Relaxed structures from a DFT study of Al(CH3O)I adsorbed on Al-terminated Al3Ta(110)

They can include metastable forms and reference structures, such as a clean host or a free molecule. Learned potentials proposed many of the starting structures, and made any amorphous part.

A slab (Al67CH3IOTa18), relaxed in rev-vdW-DF2 with the first 48 atoms held:
91
Lattice="10.8783 0 0 -2.7196 12.8247 0 0 0 25" pbc="T T F"
Al 1.36 2.138 6
Al 4.079 2.138 6
Al 6.799 2.138 6
Al 9.518 2.138 6
Al -1.36 6.412 6
Al 1.36 6.412 6
Al 4.079 6.412 6
Al 6.799 6.412 6
Al -1.36 10.687 6
Al 1.36 10.687 6
Al 4.079 10.687 6
Al 6.799 10.687 6
Al 0 0 7.36
Ta 2.72 0 7.36
Al 5.439 0 7.36
Ta 8.159 0 7.36
Ta 0 4.275 7.36
Al 2.72 4.275 7.36
Ta 5.439 4.275 7.36
Al 8.159 4.275 7.36
Al 0 8.55 7.36
Ta 2.72 8.55 7.36
Al 5.439 8.55 7.36
Ta 8.159 8.55 7.36
Al 1.36 2.138 8.72
Al 4.079 2.138 8.72
Al 6.799 2.138 8.72
Al 9.518 2.138 8.72
Al -1.36 6.412 8.72
Al 1.36 6.412 8.72
Al 4.079 6.412 8.72
Al 6.799 6.412 8.72
Al -1.36 10.687 8.72
Al 1.36 10.687 8.72
Al 4.079 10.687 8.72
Al 6.799 10.687 8.72
Ta 0 0 10.079
Al 2.72 0 10.079
Ta 5.439 0 10.079
Al 8.159 0 10.079
Al 0 4.275 10.079
Ta 2.72 4.275 10.079
Al 5.439 4.275 10.079
Ta 8.159 4.275 10.079
Ta 0 8.55 10.079
Al 2.72 8.55 10.079
Ta 5.439 8.55 10.079
Al 8.159 8.55 10.079
Al 1.36 2.137 11.416
Al 4.08 2.139 11.413
Al 6.798 2.139 11.412
Al 9.521 2.139 11.418
Al -1.361 6.417 11.415
Al 1.358 6.411 11.417
Al 4.075 6.407 11.413
Al 6.797 6.406 11.4
Al -1.361 10.692 11.432
Al 1.358 10.691 11.399
Al 4.079 10.688 11.412
Al 6.8 10.685 11.386
Ta 8.161 0.003 12.782
Ta 0 4.273 12.785
Ta 5.433 4.269 12.788
Ta 2.713 8.547 12.782
Ta 8.144 8.558 12.808
Ta 0.01 12.82 12.796
Al 5.451 0.011 12.997
Al 2.714 4.271 13.013
Al 8.157 4.264 13.022
Al 5.411 8.528 12.973
Al 0.004 8.582 12.969
Al -2.712 12.815 13.024
Al 6.764 6.373 14.039
Al 1.406 10.708 14.017
Al 6.742 10.711 13.985
Al 1.36 2.131 14.059
Al 4.076 2.132 14.051
Al 6.8 2.139 14.056
Al 9.522 2.135 14.058
Al -1.335 6.371 14.052
Al 1.36 6.418 14.062
Al 4.062 6.404 14.056
Al 4.074 10.686 14.055
Al -1.286 10.747 14.162
Al 8.267 8.653 15.426
O -1.573 10.073 15.948
H 0.16 10.042 17.116
C -0.873 10.421 17.159
H -0.858 11.515 17.261
I 7.225 7.591 17.491
H -1.397 9.974 18.014

A slab (Al67CH3IOTa18), relaxed in rev-vdW-DF2 with the first 48 atoms held:
91
Lattice="10.8783 0 0 -2.7196 12.8247 0 0 0 25" pbc="T T F"
Al 1.36 2.138 6
Al 4.079 2.138 6
Al 6.799 2.138 6
Al 9.518 2.138 6
Al -1.36 6.412 6
Al 1.36 6.412 6
Al 4.079 6.412 6
Al 6.799 6.412 6
Al -1.36 10.687 6
Al 1.36 10.687 6
Al 4.079 10.687 6
Al 6.799 10.687 6
Al 0 0 7.36
Ta 2.72 0 7.36
Al 5.439 0 7.36
Ta 8.159 0 7.36
Ta 0 4.275 7.36
Al 2.72 4.275 7.36
Ta 5.439 4.275 7.36
Al 8.159 4.275 7.36
Al 0 8.55 7.36
Ta 2.72 8.55 7.36
Al 5.439 8.55 7.36
Ta 8.159 8.55 7.36
Al 1.36 2.138 8.72
Al 4.079 2.138 8.72
Al 6.799 2.138 8.72
Al 9.518 2.138 8.72
Al -1.36 6.412 8.72
Al 1.36 6.412 8.72
Al 4.079 6.412 8.72
Al 6.799 6.412 8.72
Al -1.36 10.687 8.72
Al 1.36 10.687 8.72
Al 4.079 10.687 8.72
Al 6.799 10.687 8.72
Ta 0 0 10.079
Al 2.72 0 10.079
Ta 5.439 0 10.079
Al 8.159 0 10.079
Al 0 4.275 10.079
Ta 2.72 4.275 10.079
Al 5.439 4.275 10.079
Ta 8.159 4.275 10.079
Ta 0 8.55 10.079
Al 2.72 8.55 10.079
Ta 5.439 8.55 10.079
Al 8.159 8.55 10.079
Al 1.361 2.133 11.415
Al 4.082 2.144 11.4
Al 6.803 2.142 11.413
Al 9.521 2.138 11.417
Al -1.36 6.413 11.416
Al 1.358 6.411 11.418
Al 4.08 6.41 11.412
Al 6.798 6.411 11.413
Al -1.358 10.682 11.432
Al 1.359 10.689 11.386
Al 4.08 10.687 11.412
Al 6.801 10.683 11.399
Ta 8.165 0.003 12.782
Ta 0 4.277 12.785
Ta 5.445 4.28 12.788
Ta 2.717 8.547 12.782
Ta 8.149 8.555 12.796
Ta 0.015 12.817 12.809
Al 5.467 0.021 12.973
Al 2.721 4.286 13.023
Al 8.164 4.279 13.013
Al 5.427 8.539 12.997
Al -0.008 8.559 13.024
Al 8.155 12.792 12.97
Al 4.114 2.176 14.039
Al 1.417 10.664 13.985
Al 6.753 10.666 14.017
Al 6.817 2.145 14.056
Al 9.518 2.131 14.062
Al 1.335 2.178 14.052
Al -1.36 6.419 14.059
Al 1.356 6.414 14.058
Al 4.078 6.41 14.055
Al 6.802 6.418 14.051
Al 4.085 10.689 14.055
Al -1.434 10.627 14.162
Al -0.108 12.721 15.427
O -1.146 11.299 15.948
H 8.005 11.328 17.123
C -1.841 10.946 17.16
H -1.859 9.852 17.256
I 3.652 0.959 17.491
H -1.313 11.389 18.015

A slab (Al67CH3IOTa18), relaxed in rev-vdW-DF2 with the first 48 atoms held:
91
Lattice="10.8783 0 0 -2.7196 12.8247 0 0 0 25" pbc="T T F"
Al 1.36 2.138 6
Al 4.079 2.138 6
Al 6.799 2.138 6
Al 9.518 2.138 6
Al -1.36 6.412 6
Al 1.36 6.412 6
Al 4.079 6.412 6
Al 6.799 6.412 6
Al -1.36 10.687 6
Al 1.36 10.687 6
Al 4.079 10.687 6
Al 6.799 10.687 6
Al 0 0 7.36
Ta 2.72 0 7.36
Al 5.439 0 7.36
Ta 8.159 0 7.36
Ta 0 4.275 7.36
Al 2.72 4.275 7.36
Ta 5.439 4.275 7.36
Al 8.159 4.275 7.36
Al 0 8.55 7.36
Ta 2.72 8.55 7.36
Al 5.439 8.55 7.36
Ta 8.159 8.55 7.36
Al 1.36 2.138 8.72
Al 4.079 2.138 8.72
Al 6.799 2.138 8.72
Al 9.518 2.138 8.72
Al -1.36 6.412 8.72
Al 1.36 6.412 8.72
Al 4.079 6.412 8.72
Al 6.799 6.412 8.72
Al -1.36 10.687 8.72
Al 1.36 10.687 8.72
Al 4.079 10.687 8.72
Al 6.799 10.687 8.72
Ta 0 0 10.079
Al 2.72 0 10.079
Ta 5.439 0 10.079
Al 8.159 0 10.079
Al 0 4.275 10.079
Ta 2.72 4.275 10.079
Al 5.439 4.275 10.079
Ta 8.159 4.275 10.079
Ta 0 8.55 10.079
Al 2.72 8.55 10.079
Ta 5.439 8.55 10.079
Al 8.159 8.55 10.079
Al 1.363 2.131 11.399
Al 4.083 2.133 11.414
Al 6.8 2.137 11.416
Al 9.521 2.141 11.415
Al -1.36 6.417 11.432
Al 1.358 6.41 11.386
Al 4.081 6.413 11.412
Al 6.802 6.416 11.399
Al -1.359 10.685 11.418
Al 1.36 10.69 11.413
Al 4.078 10.691 11.411
Al 6.796 10.687 11.415
Ta 0.016 4.282 12.809
Ta 5.445 4.273 12.782
Ta 8.149 8.54 12.794
Ta 2.716 8.557 12.785
Ta 0.005 12.822 12.788
Ta 5.439 12.82 12.785
Al 5.443 -0.001 13.011
Al 2.748 4.255 12.972
Al 8.155 4.306 12.971
Al -0.01 8.54 13.025
Al 5.429 8.562 12.996
Al -2.717 12.812 13.025
Al 1.393 2.1 14.039
Al 1.416 6.439 13.985
Al 6.752 6.432 14.016
Al 4.098 2.131 14.055
Al 6.8 2.142 14.062
Al 9.492 2.094 14.051
Al 4.084 6.412 14.054
Al -1.362 10.681 14.061
Al 1.356 10.687 14.053
Al 4.08 10.69 14.052
Al 6.801 10.681 14.055
Al 9.445 6.47 14.164
Al -0.109 4.377 15.425
O -1.146 5.797 15.95
H 8 5.667 17.114
C 9.005 6.114 17.154
H 8.917 7.206 17.241
I 0.932 3.309 17.488
H 9.553 5.713 18.017

A slab (Al67CH3IOTa18), relaxed in rev-vdW-DF2 with the first 48 atoms held:
91
Lattice="10.8783 0 0 -2.7196 12.8247 0 0 0 25" pbc="T T F"
Al 1.36 2.138 6
Al 4.079 2.138 6
Al 6.799 2.138 6
Al 9.518 2.138 6
Al -1.36 6.412 6
Al 1.36 6.412 6
Al 4.079 6.412 6
Al 6.799 6.412 6
Al -1.36 10.687 6
Al 1.36 10.687 6
Al 4.079 10.687 6
Al 6.799 10.687 6
Al 0 0 7.36
Ta 2.72 0 7.36
Al 5.439 0 7.36
Ta 8.159 0 7.36
Ta 0 4.275 7.36
Al 2.72 4.275 7.36
Ta 5.439 4.275 7.36
Al 8.159 4.275 7.36
Al 0 8.55 7.36
Ta 2.72 8.55 7.36
Al 5.439 8.55 7.36
Ta 8.159 8.55 7.36
Al 1.36 2.138 8.72
Al 4.079 2.138 8.72
Al 6.799 2.138 8.72
Al 9.518 2.138 8.72
Al -1.36 6.412 8.72
Al 1.36 6.412 8.72
Al 4.079 6.412 8.72
Al 6.799 6.412 8.72
Al -1.36 10.687 8.72
Al 1.36 10.687 8.72
Al 4.079 10.687 8.72
Al 6.799 10.687 8.72
Ta 0 0 10.079
Al 2.72 0 10.079
Ta 5.439 0 10.079
Al 8.159 0 10.079
Al 0 4.275 10.079
Ta 2.72 4.275 10.079
Al 5.439 4.275 10.079
Ta 8.159 4.275 10.079
Ta 0 8.55 10.079
Al 2.72 8.55 10.079
Ta 5.439 8.55 10.079
Al 8.159 8.55 10.079
Al 1.36 2.135 11.413
Al 4.079 2.14 11.418
Al 6.802 2.138 11.415
Al 9.519 2.134 11.411
Al 1.362 6.414 11.386
Al 4.079 6.408 11.432
Al 6.796 6.408 11.399
Al 9.517 6.412 11.412
Al -1.363 10.692 11.414
Al 1.356 10.694 11.399
Al 4.077 10.684 11.415
Al 6.798 10.688 11.416
Ta 2.714 0.003 12.788
Ta 8.159 0.005 12.785
Ta 0.003 4.267 12.785
Ta 5.449 4.284 12.794
Ta 2.704 8.543 12.809
Ta 8.153 8.552 12.782
Al 5.437 0.013 13.025
Al 10.874 0.001 13.011
Al 2.729 4.285 13.025
Al 8.169 4.263 12.996
Al 5.443 8.519 12.971
Al -0.028 8.57 12.973
Al 1.304 6.386 13.985
Al 6.846 6.393 14.016
Al 1.327 10.725 14.039
Al 1.364 2.138 14.053
Al 4.082 2.144 14.061
Al 6.797 2.144 14.055
Al 9.518 2.135 14.052
Al 9.514 6.413 14.054
Al -1.379 10.694 14.055
Al 4.106 10.731 14.05
Al 6.798 10.682 14.062
Al 4.152 6.355 14.163
Al 2.831 8.45 15.426
O 3.868 7.029 15.949
H 5.603 7.076 17.114
C 4.573 6.687 17.159
H 4.6 5.593 17.26
I 1.796 9.518 17.492
H 4.047 7.129 18.015

A slab (Al67CH3IOTa18), relaxed in rev-vdW-DF2 with the first 48 atoms held:
91
Lattice="10.8783 0 0 -2.7196 12.8247 0 0 0 25" pbc="T T F"
Al 1.36 2.138 6
Al 4.079 2.138 6
Al 6.799 2.138 6
Al 9.518 2.138 6
Al -1.36 6.412 6
Al 1.36 6.412 6
Al 4.079 6.412 6
Al 6.799 6.412 6
Al -1.36 10.687 6
Al 1.36 10.687 6
Al 4.079 10.687 6
Al 6.799 10.687 6
Al 0 0 7.36
Ta 2.72 0 7.36
Al 5.439 0 7.36
Ta 8.159 0 7.36
Ta 0 4.275 7.36
Al 2.72 4.275 7.36
Ta 5.439 4.275 7.36
Al 8.159 4.275 7.36
Al 0 8.55 7.36
Ta 2.72 8.55 7.36
Al 5.439 8.55 7.36
Ta 8.159 8.55 7.36
Al 1.36 2.138 8.72
Al 4.079 2.138 8.72
Al 6.799 2.138 8.72
Al 9.518 2.138 8.72
Al -1.36 6.412 8.72
Al 1.36 6.412 8.72
Al 4.079 6.412 8.72
Al 6.799 6.412 8.72
Al -1.36 10.687 8.72
Al 1.36 10.687 8.72
Al 4.079 10.687 8.72
Al 6.799 10.687 8.72
Ta 0 0 10.079
Al 2.72 0 10.079
Ta 5.439 0 10.079
Al 8.159 0 10.079
Al 0 4.275 10.079
Ta 2.72 4.275 10.079
Al 5.439 4.275 10.079
Ta 8.159 4.275 10.079
Ta 0 8.55 10.079
Al 2.72 8.55 10.079
Ta 5.439 8.55 10.079
Al 8.159 8.55 10.079
Al 1.36 2.142 11.431
Al 4.077 2.135 11.386
Al 6.801 2.138 11.412
Al 9.521 2.142 11.4
Al 1.361 6.41 11.418
Al 4.079 6.415 11.413
Al 6.798 6.416 11.411
Al 9.516 6.412 11.415
Al -1.358 10.691 11.415
Al 1.363 10.681 11.4
Al 4.083 10.683 11.414
Al 6.8 10.687 11.416
Ta 2.735 0.007 12.81
Ta -0.01 4.266 12.794
Ta 5.436 4.282 12.785
Ta 2.725 8.547 12.788
Ta 8.158 8.545 12.785
Ta 5.445 12.823 12.782
Al -0.004 0.031 12.971
Al 2.71 4.265 13.025
Al 8.149 4.287 12.996
Al 0.002 8.537 13.025
Al 5.443 8.549 13.011
Al 2.747 12.805 12.973
Al 4.136 2.163 13.984
Al 9.471 2.157 14.017
Al 1.393 10.65 14.039
Al 6.803 2.137 14.054
Al -1.357 6.405 14.055
Al 1.357 6.406 14.061
Al 4.075 6.412 14.053
Al 6.8 6.415 14.052
Al -1.386 10.644 14.05
Al 4.098 10.681 14.055
Al 6.8 10.692 14.062
Al 1.287 2.196 14.162
Al 2.608 0.102 15.427
O 1.574 1.526 15.948
H -0.159 1.54 17.115
C 0.885 1.887 17.161
H 0.902 2.98 17.272
I 0.922 11.859 17.492
H 1.394 1.417 18.013
